Relaxed structures from a DFT study of interstitial H near the interface of Al2O3 on Si(001)

They can include metastable forms and reference structures, such as a clean host or a free molecule. Learned potentials proposed many of the starting structures, and made any amorphous part.

A periodic cell (Al54H5O93Si104, charge +1), relaxed in r2SCAN:
256
Lattice="10.8885 0 0 0 10.8885 0 0.0498 0.3116 31.9149" pbc="T T T"
O 9.674 1.692 0.041
O 1.451 4.259 0.049
O 4.038 7.127 0.094
Si 8.165 2.317 0.394
Si 0.286 5.351 0.512
Si 5.095 5.936 0.515
Si 5.98 10.395 0.482
Si 7.743 8.768 0.633
Si 10.681 0.463 0.682
Si 2.566 3.2 0.686
Si 3.046 8.287 0.704
H 8.691 3.735 1.025
Si 1.399 7.005 1.813
Si 6.799 6.988 1.831
Si 6.77 1.297 1.9
Si 1.434 1.562 1.944
Si 9.494 9.707 1.879
Si 4.094 4.365 1.974
Si 4.304 9.686 2.016
Si 9.745 4.382 2.097
Si 2.835 0.174 3.24
Si 5.487 2.881 3.174
Si 8.178 5.673 3.245
Si 0.032 8.339 3.182
Si 2.704 5.678 3.311
Si 8.209 0.139 3.355
Si 0.034 2.822 3.372
Si 5.54 8.275 3.379
Si 4.141 1.557 4.614
Si 6.85 4.23 4.573
Si 9.566 7.016 4.615
Si 1.415 9.693 4.562
Si 9.543 1.505 4.711
Si 1.387 4.279 4.666
Si 4.099 6.973 4.682
Si 6.87 9.656 4.717
Si 0.067 0.137 5.981
Si 5.481 0.177 5.999
Si 2.764 2.894 5.988
Si 8.186 2.907 6.006
Si 0.016 5.635 5.997
Si 5.48 5.579 5.967
Si 2.744 8.353 5.991
Si 8.236 8.323 6.051
Si 1.405 1.515 7.347
Si 4.128 4.244 7.345
Si 6.841 1.532 7.371
Si 9.556 4.262 7.36
Si 6.84 6.938 7.353
Si 1.399 6.984 7.358
Si 4.107 9.699 7.354
Si 9.606 9.693 7.372
Si 2.75 0.154 8.72
Si 8.23 0.166 8.712
Si 0.029 2.876 8.703
Si 5.472 2.896 8.714
Si 2.773 5.607 8.699
Si 8.201 5.604 8.729
Si 0.053 8.338 8.729
Si 5.476 8.321 8.7
Si 4.115 1.522 10.049
Si 1.399 4.244 10.044
Si 9.567 1.522 10.105
Si 6.844 4.239 10.082
Si 4.132 6.954 10.082
Si 9.563 6.993 10.065
Si 1.393 9.688 10.108
Si 6.862 9.679 10.052
Si 5.516 0.187 11.376
Si 2.739 2.858 11.397
Si 0.038 5.624 11.383
Si 2.756 8.303 11.435
Si 8.206 8.33 11.45
Si 0.025 0.149 11.487
Si 8.171 2.868 11.456
Si 5.531 5.621 11.453
Si 4.157 4.184 12.702
Si 9.534 4.301 12.722
Si 4.178 9.695 12.684
Si 1.4 1.527 12.819
Si 6.825 1.489 12.849
Si 1.375 6.941 12.795
Si 6.899 6.973 12.865
Si 9.516 9.688 12.863
Si 2.817 5.525 14.015
Si 10.838 2.948 14.066
Si 5.523 8.428 14.111
Si 2.847 10.995 14.071
Si 5.441 2.866 14.175
Si 8.265 5.578 14.241
Si 10.869 8.28 14.18
Si 8.145 0.151 14.287
Si 4.14 6.98 15.265
Si 1.439 4.196 15.371
Si 1.427 9.68 15.38
Si 9.492 1.665 15.527
Si 6.816 4.2 15.545
Si 4.095 1.474 15.566
Si 9.591 6.944 15.698
Si 6.761 9.682 15.726
Si 0.45 0.611 16.424
Si 2.155 2.286 16.574
Si 2.664 8.142 16.625
Si 5.674 5.908 16.651
Si 0.513 5.806 16.766
Si 7.947 2.732 17.045
Si 7.965 8.098 17.038
Si 5.589 0.43 17.098
O 1.567 7.019 17.174
O 6.842 6.901 17.299
O 6.961 1.385 17.509
H 4.869 5.37 17.764
O 3.6 8.726 17.792
H 0.135 0.326 17.852
O 2.197 2.355 18.236
O 0.427 5.031 18.207
O 8.511 8.754 18.404
O 8.284 3.353 18.473
O 5.195 0.367 18.734
Al 1.076 3.624 19.248
Al 1.62 0.848 19.282
O 1.511 10.023 19.266
Al 7.027 0.888 19.406
Al 3.745 8.271 19.45
O 8.789 0.615 19.597
O 2.521 4.674 19.568
O 5.449 7.628 19.581
O 0.356 2.049 19.695
Al 1.179 6.049 19.739
O 5.45 4.696 19.812
O 7.937 5.625 19.846
Al 8.656 9.645 19.935
Al 6.276 6.168 20.005
O 2.265 7.473 19.996
Al 7.624 3.787 20.138
O 10.705 7.207 20.08
O 6.587 2.294 20.315
Al 0.871 8.778 20.343
O 6.914 10.175 20.329
Al 4.448 11.085 20.42
O 2.904 1.041 20.5
Al 3.926 4.427 20.549
Al 9.833 1.607 20.628
O 0.312 4.678 20.58
Al 9.131 6.646 20.687
O 4.295 9.391 20.71
O 10.188 9.634 20.798
Al 6.04 8.706 20.971
O 8.092 8.119 21.08
O 9.076 3.144 21.153
O 4.149 3.036 21.604
O 6.121 6.628 21.764
O 5.229 0.73 21.931
Al 2.84 1.901 22.045
O 6.937 4.06 22.047
O 3.422 5.493 21.984
O 10.598 0.934 22.059
Al 5.859 2.499 22.055
Al 10.431 4.455 22.129
O 1.395 9.198 22.101
O 9.088 5.706 22.22
O 1.551 3.108 22.377
Al 10.668 10.03 22.509
Al 4.667 6.466 22.728
O 6.238 9.132 22.74
O 7.374 1.671 22.908
Al 8.217 8.445 22.883
Al 6.686 10.929 22.907
Al 8.336 3.12 22.962
Al 2.181 4.652 22.954
O 0.727 5.609 23.045
Al 7.234 5.579 23.082
O 10.007 8.302 23.169
O 2.181 0.887 23.307
O 3.998 7.956 23.258
O 8.37 10.216 23.262
O 10.083 3.191 23.431
Al 2.441 8.753 23.4
Al 0.454 1.844 23.474
O 5.278 2.731 23.945
Al 10.915 6.993 23.935
O 5.499 5.573 23.968
O 7.67 7.145 23.955
O 7.96 4.351 24.302
Al 4.994 9.171 24.268
O 10.809 10.768 24.252
O 2.983 4.161 24.433
O 5.745 10.82 24.496
O 1.479 7.827 24.574
Al 4.757 4.211 24.683
O 3.206 9.75 24.711
Al 9.183 10.449 24.833
Al 2.118 0.419 25.05
Al 5.058 1.411 25.053
O 1.027 2.057 25.271
O 10.269 6.167 25.354
Al 8.882 5.073 25.576
Al 7.416 7.674 25.639
O 5.729 8.29 25.645
O 3.43 1.559 25.657
O 8.591 9.022 25.712
Al 2.324 3.132 25.818
O 8.59 0.581 26.174
Al 2.014 8.435 26.191
O 1.456 10.211 26.44
O 5.865 1.994 26.529
O 4.516 4.349 26.461
O 7.742 6.101 26.454
O 1.856 4.881 26.623
O 3.485 7.437 26.746
O 9.894 4.242 26.798
Al 0.281 5.755 26.913
Al 3.426 5.706 27.04
Al 7.356 1.352 27.114
O 0.81 7.522 27.2
Al 5.206 8.118 27.412
Al 8.25 9.75 27.361
Al 4.732 2.858 27.637
O 2.77 2.864 27.688
O 7.258 8.298 27.692
Al 0.422 10.856 27.719
Al 9.68 2.975 27.944
O 9.956 9.726 27.979
O 7.968 2.664 28.067
Al 7.621 6.597 28.178
O 7.069 10.9 28.204
O 10.642 1.53 28.283
O 5.669 6.548 28.266
O 4.688 9.427 28.378
Al 10.653 8.131 28.507
O 9.429 6.899 28.577
Al 1.915 4.21 28.741
O 0.495 5.23 28.695
O 4.454 1.354 28.768
O 3.329 5.285 28.82
Al 2.728 1.542 28.924
O 5.595 3.783 28.908
O 1.791 10.955 28.941
Al 5.471 10.756 29.101
O 7.956 5.205 29.3
Al 7.275 3.61 29.416
Al 5.004 5.397 29.402
Al 9.805 5.394 29.62
O 9.877 3.476 29.666
O 1.669 2.727 29.835
O 0.559 8.582 29.928
Al 10.902 2.08 30.088
Al 1.385 9.964 30.379
O 5.698 10.897 30.834
O 0.361 0.481 31.018
O 7.421 2.93 30.986
O 5.513 5.546 31.032
O 10.241 5.956 31.207
H 8.21 8.705 31.164
H 3.416 2.876 31.52
O 2.6 9.669 31.524

A periodic cell (Al54H5O93Si104, charge -1), relaxed in r2SCAN:
256
Lattice="10.8885 0 0 0 10.8885 0 0.0498 0.3116 31.9149" pbc="T T T"
O 4.059 7.142 0.072
Si 0.213 5.293 0.518
Si 5.078 5.93 0.535
Si 6.019 10.361 0.473
Si 8.348 2.562 0.57
Si 7.745 8.704 0.631
Si 10.693 0.434 0.689
Si 2.534 3.217 0.675
Si 3.046 8.265 0.715
Si 6.887 1.239 1.812
H 6.626 3.898 1.781
Si 1.372 6.965 1.797
Si 1.448 1.548 1.946
Si 9.557 4.154 1.88
Si 6.802 6.941 1.855
Si 9.489 9.678 1.879
Si 4.029 4.395 1.968
Si 4.314 9.685 2.006
Si 5.744 3.054 2.841
Si 8.234 5.604 3.181
Si 0.054 8.334 3.17
Si 2.902 0.217 3.255
Si 0.018 2.854 3.312
Si 2.663 5.676 3.325
Si 8.203 0.096 3.353
Si 5.547 8.267 3.37
Si 4.274 1.662 4.514
Si 6.876 4.242 4.55
Si 1.45 9.71 4.527
Si 9.578 6.977 4.563
Si 9.561 1.497 4.664
Si 1.378 4.237 4.661
Si 4.1 6.962 4.669
Si 6.867 9.638 4.727
Si 0.079 0.134 5.95
Si 2.799 2.854 5.936
Si 5.488 5.559 5.946
Si 5.463 0.192 5.956
Si 8.187 2.888 5.971
Si 0.02 5.616 5.978
Si 8.248 8.284 6.018
Si 2.752 8.354 5.972
Si 1.419 1.515 7.315
Si 6.844 1.514 7.34
Si 4.123 4.224 7.314
Si 9.554 4.243 7.337
Si 6.842 6.922 7.334
Si 1.404 6.974 7.333
Si 4.123 9.7 7.33
Si 9.612 9.676 7.333
Si 2.753 0.147 8.696
Si 8.236 0.151 8.682
Si 0.035 2.864 8.679
Si 5.478 2.886 8.686
Si 2.78 5.595 8.674
Si 8.201 5.585 8.711
Si 0.057 8.329 8.705
Si 5.482 8.313 8.679
Si 4.12 1.514 10.028
Si 1.402 4.236 10.024
Si 9.565 6.982 10.044
Si 6.868 9.67 10.032
Si 9.571 1.51 10.081
Si 6.843 4.225 10.067
Si 4.137 6.943 10.062
Si 1.397 9.68 10.086
Si 5.521 0.179 11.359
Si 2.744 2.852 11.38
Si 8.174 2.855 11.439
Si 0.041 5.615 11.366
Si 5.532 5.611 11.439
Si 2.761 8.295 11.417
Si 8.209 8.321 11.434
Si 0.027 0.141 11.47
Si 4.158 4.177 12.694
Si 9.537 4.291 12.708
Si 4.182 9.689 12.671
Si 1.402 1.521 12.805
Si 6.827 1.482 12.837
Si 1.378 6.934 12.78
Si 9.518 9.681 12.85
Si 6.901 6.965 12.852
Si 2.817 5.519 14.008
Si 10.838 2.941 14.059
Si 5.524 8.421 14.102
Si 2.851 10.991 14.06
Si 5.444 2.86 14.169
Si 8.268 5.57 14.23
Si 10.873 8.275 14.168
Si 8.146 0.145 14.279
Si 4.144 6.972 15.263
Si 1.437 4.192 15.367
Si 1.431 9.674 15.371
Si 9.492 1.658 15.527
Si 6.82 4.193 15.542
Si 4.093 1.471 15.564
Si 9.59 6.941 15.69
Si 6.759 9.679 15.723
Si 0.457 0.607 16.418
Si 2.154 2.286 16.576
Si 5.678 5.902 16.649
Si 2.666 8.138 16.619
Si 0.512 5.806 16.76
Si 7.945 2.726 17.049
Si 7.963 8.096 17.035
Si 5.58 0.427 17.1
O 1.568 7.016 17.174
O 6.841 6.9 17.306
O 6.954 1.381 17.521
H 0.149 0.319 17.849
H 4.88 5.361 17.767
O 3.587 8.721 17.801
O 2.19 2.358 18.243
O 0.423 5.038 18.209
O 8.507 8.746 18.408
O 8.277 3.345 18.483
O 5.178 0.375 18.742
Al 1.056 3.627 19.249
Al 1.603 0.853 19.284
O 1.497 10.027 19.287
Al 7.011 0.885 19.413
Al 3.728 8.268 19.458
O 8.773 0.608 19.61
O 2.498 4.672 19.595
O 5.429 7.619 19.602
O 0.333 2.053 19.683
Al 1.157 6.049 19.749
O 5.418 4.697 19.831
O 7.919 5.615 19.866
Al 8.639 9.634 19.94
Al 6.256 6.158 20.032
O 2.246 7.473 20.009
O 10.688 7.208 20.096
Al 7.623 3.776 20.151
O 6.573 2.293 20.324
O 6.899 10.161 20.323
Al 4.425 0.205 20.427
Al 0.855 8.781 20.361
O 2.88 1.049 20.516
Al 9.824 1.601 20.632
Al 3.902 4.426 20.577
O 0.272 4.681 20.576
Al 9.121 6.63 20.71
O 4.276 9.397 20.711
O 10.166 9.628 20.809
Al 6.019 8.707 20.982
O 8.078 8.106 21.096
O 9.065 3.132 21.167
O 4.129 3.033 21.633
O 6.102 6.619 21.787
O 5.222 0.727 21.932
O 10.613 0.931 22.045
O 3.406 5.496 22.004
Al 2.801 1.911 22.064
Al 5.845 2.497 22.075
O 6.925 4.055 22.059
Al 10.441 4.431 22.15
O 1.376 9.214 22.117
O 9.085 5.687 22.238
O 1.513 3.122 22.369
Al 10.637 10.034 22.522
O 6.214 9.136 22.748
Al 4.65 6.464 22.758
O 7.366 1.666 22.91
Al 8.206 8.441 22.899
Al 6.666 10.929 22.917
Al 8.324 3.117 22.977
Al 2.173 4.643 22.979
O 0.72 5.605 23.061
Al 7.22 5.572 23.106
O 9.996 8.3 23.183
O 2.172 0.9 23.344
O 3.978 7.96 23.267
O 8.353 10.216 23.251
Al 2.426 8.771 23.416
Al 0.421 1.801 23.523
O 10.067 3.166 23.452
O 5.293 2.723 23.974
O 5.483 5.561 23.989
Al 10.902 6.988 23.958
O 7.651 7.145 23.964
O 10.743 10.823 24.246
O 7.949 4.343 24.312
Al 4.979 9.178 24.283
O 2.994 4.106 24.417
O 5.737 10.827 24.511
O 1.462 7.845 24.579
Al 4.747 4.197 24.716
O 3.207 9.768 24.718
Al 9.128 10.492 24.843
Al 2.151 0.449 25.102
Al 5.075 1.421 25.105
O 1.04 2.058 25.303
O 10.24 6.155 25.361
Al 8.866 5.053 25.602
O 5.702 8.276 25.644
O 3.447 1.578 25.721
Al 7.394 7.673 25.657
O 8.54 9.053 25.697
Al 2.305 3.174 25.87
O 8.555 0.625 26.179
Al 1.992 8.433 26.21
O 7.707 6.084 26.444
O 1.431 10.217 26.436
O 4.473 4.336 26.49
O 1.839 4.93 26.504
O 5.874 2.023 26.573
O 9.871 4.214 26.814
O 3.46 7.428 26.761
Al 0.278 5.734 26.92
Al 3.365 5.693 27.075
Al 7.356 1.375 27.183
O 0.791 7.514 27.181
Al 5.17 8.097 27.413
Al 8.219 9.745 27.368
Al 4.712 2.861 27.689
O 7.248 8.275 27.672
O 2.709 2.908 27.758
Al 0.404 10.851 27.756
Al 9.675 2.97 28.003
O 9.928 9.711 27.954
O 7.96 2.65 28.182
Al 7.606 6.575 28.174
O 7.044 10.881 28.204
O 10.605 1.506 28.342
O 5.644 6.536 28.262
O 4.671 9.43 28.346
O 9.435 6.868 28.513
Al 10.634 8.12 28.485
O 0.525 5.222 28.683
O 4.416 1.347 28.769
O 3.304 5.277 28.859
O 1.795 10.925 28.931
Al 2.686 1.534 28.957
O 5.591 3.775 28.959
Al 1.898 4.188 28.968
Al 5.442 10.744 29.113
O 7.952 5.216 29.294
Al 4.994 5.4 29.429
Al 7.272 3.63 29.544
Al 9.806 5.401 29.623
O 9.915 3.517 29.679
O 1.632 2.66 29.921
O 0.572 8.571 29.875
Al 10.826 2.063 30.214
Al 1.394 9.934 30.386
O 5.705 10.882 30.822
O 0.376 0.405 31.03
O 5.521 5.562 31.037
O 7.551 3.129 31.144
O 10.269 6.032 31.162
H 8.238 8.615 31.172
H 3.431 2.93 31.516
O 2.622 9.629 31.502
O 9.809 1.995 31.877
O 1.466 4.56 31.879

A periodic cell (Al54H5O93Si104, charge -1), relaxed in r2SCAN:
256
Lattice="10.8885 0 0 0 10.8885 0 0.0498 0.3116 31.9149" pbc="T T T"
O 1.471 4.239 0.046
O 4.046 7.055 0.173
Si 0.224 5.257 0.53
Si 5.981 10.433 0.508
Si 10.743 0.496 0.627
Si 5.134 5.884 0.565
Si 7.766 3.058 0.689
Si 2.573 3.181 0.724
Si 3.045 8.223 0.733
Si 7.731 8.785 0.663
H 6.792 4.176 0.984
Si 1.349 6.954 1.81
Si 6.767 1.357 1.898
Si 9.556 4.105 1.863
Si 6.825 6.969 1.856
Si 9.502 9.762 1.857
Si 1.471 1.515 1.977
Si 4.097 4.338 2.022
Si 4.3 9.665 2.02
Si 5.439 2.816 3.236
Si 8.243 5.585 3.169
Si 0.005 8.336 3.162
Si 2.857 0.149 3.275
Si 8.195 0.165 3.33
Si 0.018 2.829 3.307
Si 2.683 5.666 3.319
Si 5.548 8.264 3.38
Si 6.85 4.221 4.542
Si 1.359 4.243 4.645
Si 9.549 6.974 4.576
Si 1.404 9.668 4.557
Si 4.115 1.53 4.683
Si 9.559 1.506 4.683
Si 4.096 6.961 4.677
Si 6.876 9.664 4.702
Si 0.056 0.125 5.968
Si 5.486 0.155 6.02
Si 2.727 2.882 6.005
Si 8.185 2.896 5.981
Si 0.01 5.62 5.978
Si 5.483 5.56 5.952
Si 2.739 8.336 5.989
Si 8.231 8.298 6.019
Si 4.122 4.229 7.335
Si 9.547 4.251 7.346
Si 6.833 6.928 7.339
Si 1.393 6.963 7.349
Si 1.381 1.498 7.356
Si 6.85 1.524 7.367
Si 4.101 9.679 7.36
Si 9.598 9.67 7.352
Si 2.742 0.142 8.72
Si 8.231 0.148 8.704
Si 5.47 2.884 8.706
Si 10.899 2.865 8.704
Si 2.771 5.592 8.693
Si 8.195 5.594 8.719
Si 0.048 8.323 8.718
Si 5.472 8.302 8.699
Si 4.112 1.51 10.044
Si 1.393 4.229 10.039
Si 6.858 9.666 10.047
Si 9.559 1.506 10.106
Si 6.839 4.229 10.076
Si 4.127 6.937 10.082
Si 9.558 6.981 10.058
Si 1.386 9.673 10.104
Si 5.513 0.175 11.373
Si 2.736 2.846 11.394
Si 0.034 5.612 11.379
Si 2.752 8.291 11.433
Si 8.203 8.318 11.446
Si 0.021 0.137 11.486
Si 8.164 2.856 11.454
Si 5.527 5.607 11.453
Si 4.154 4.171 12.703
Si 9.532 4.287 12.719
Si 4.176 9.683 12.684
Si 1.398 1.515 12.818
Si 6.82 1.478 12.849
Si 1.372 6.929 12.793
Si 6.897 6.962 12.864
Si 9.513 9.676 12.863
Si 2.814 5.514 14.016
Si 10.836 2.936 14.067
Si 5.521 8.417 14.111
Si 2.846 10.986 14.072
Si 5.439 2.855 14.178
Si 8.264 5.565 14.24
Si 10.869 8.271 14.18
Si 8.142 0.141 14.289
Si 4.141 6.967 15.267
Si 1.437 4.185 15.373
Si 1.427 9.67 15.382
Si 9.491 1.653 15.532
Si 6.817 4.188 15.548
Si 4.093 1.463 15.571
Si 9.59 6.934 15.697
Si 6.758 9.674 15.731
Si 0.452 0.602 16.429
Si 2.154 2.278 16.582
Si 2.667 8.134 16.625
Si 5.675 5.897 16.654
Si 0.515 5.799 16.765
Si 7.965 8.088 17.038
Si 5.583 0.421 17.107
Si 7.947 2.721 17.052
O 1.568 7.012 17.175
O 6.842 6.892 17.304
O 6.958 1.375 17.522
H 4.874 5.359 17.77
O 3.599 8.714 17.799
H 0.138 0.312 17.856
O 2.203 2.349 18.246
O 0.433 5.027 18.208
O 8.517 8.74 18.405
O 8.286 3.343 18.48
O 5.184 0.366 18.745
Al 1.618 0.846 19.29
Al 1.068 3.62 19.254
O 1.513 10.021 19.275
Al 7.022 0.876 19.418
Al 3.746 8.26 19.457
O 8.784 0.602 19.605
O 2.512 4.665 19.59
O 5.447 7.614 19.593
O 0.344 2.045 19.679
Al 1.173 6.043 19.749
O 5.435 4.692 19.822
O 7.935 5.611 19.86
Al 8.652 9.626 19.939
Al 6.273 6.154 20.027
O 2.262 7.467 20.001
O 10.704 7.203 20.089
Al 7.635 3.773 20.153
O 6.585 2.288 20.319
O 6.911 10.15 20.317
Al 0.871 8.776 20.354
Al 4.438 11.082 20.433
O 2.894 1.039 20.518
Al 9.834 1.594 20.63
Al 3.92 4.42 20.571
O 0.284 4.677 20.572
Al 9.138 6.623 20.707
O 4.291 9.385 20.713
O 10.185 9.625 20.799
Al 6.037 8.695 20.983
O 8.098 8.101 21.091
O 9.079 3.126 21.16
O 4.147 3.026 21.624
O 6.118 6.622 21.777
O 5.242 0.719 21.93
O 10.627 0.924 22.039
O 3.425 5.492 21.993
Al 2.817 1.909 22.062
Al 5.862 2.489 22.073
O 6.941 4.051 22.052
Al 10.461 4.427 22.149
O 1.396 9.209 22.105
O 9.101 5.679 22.233
O 1.53 3.12 22.355
Al 10.656 10.028 22.515
O 6.237 9.129 22.744
Al 4.669 6.457 22.751
O 7.388 1.659 22.899
Al 8.224 8.435 22.898
Al 6.689 10.922 22.918
Al 8.342 3.111 22.972
Al 2.193 4.639 22.97
O 0.741 5.602 23.05
Al 7.24 5.566 23.105
O 10.016 8.293 23.17
O 2.185 0.894 23.333
O 4.001 7.954 23.261
O 8.375 10.208 23.25
O 10.086 3.16 23.443
Al 2.45 8.77 23.404
Al 0.437 1.794 23.517
Al 0.037 6.986 23.949
O 5.316 2.712 23.964
O 5.504 5.552 23.977
O 7.669 7.138 23.961
O 10.769 10.812 24.238
O 7.969 4.336 24.307
Al 5 9.17 24.283
O 3.019 4.093 24.399
O 5.76 10.818 24.506
O 1.487 7.841 24.564
Al 4.771 4.187 24.705
O 3.231 9.767 24.703
Al 9.158 10.469 24.842
Al 2.163 0.441 25.094
Al 5.09 1.409 25.096
O 1.057 2.056 25.288
O 10.26 6.152 25.344
Al 8.892 5.045 25.596
O 5.729 8.274 25.643
O 3.462 1.569 25.702
Al 7.421 7.665 25.661
O 8.58 9.03 25.697
Al 2.327 3.166 25.857
O 8.569 0.593 26.174
Al 2.012 8.427 26.2
O 7.734 6.074 26.444
O 1.452 10.207 26.426
O 4.5 4.331 26.473
O 1.872 4.927 26.483
O 5.888 2.005 26.562
O 9.921 4.207 26.786
O 3.485 7.43 26.756
Al 0.308 5.723 26.899
Al 3.396 5.692 27.061
Al 7.374 1.362 27.169
O 0.807 7.504 27.151
Al 5.2 8.1 27.417
Al 8.252 9.744 27.37
O 2.731 2.898 27.735
Al 4.733 2.854 27.677
O 7.276 8.272 27.666
Al 0.444 10.836 27.77
Al 9.729 2.948 27.966
O 9.959 9.7 27.96
O 8.003 2.661 28.109
Al 7.632 6.57 28.175
O 7.074 10.884 28.218
O 10.664 1.5 28.323
O 5.672 6.536 28.259
O 4.711 9.429 28.362
O 9.458 6.859 28.511
Al 10.667 8.103 28.47
O 0.567 5.235 28.665
O 4.438 1.353 28.768
O 3.339 5.264 28.838
O 5.631 3.772 28.924
Al 1.928 4.182 28.934
O 1.854 10.902 28.918
Al 2.703 1.532 28.952
Al 5.465 10.755 29.128
O 7.965 5.219 29.308
Al 5.027 5.385 29.413
Al 7.323 3.607 29.489
O 9.941 3.528 29.62
Al 9.839 5.384 29.606
O 0.644 8.528 29.84
O 1.674 2.676 29.916
Al 10.853 2.104 30.259
Al 1.456 9.894 30.369
O 5.684 10.905 30.849
O 0.448 0.334 31.017
O 5.505 5.554 31.034
O 7.561 2.996 31.051
O 10.312 5.992 31.155
H 8.173 8.716 31.184
O 2.694 9.553 31.471
H 3.457 2.888 31.561
O 10.068 2.117 31.879
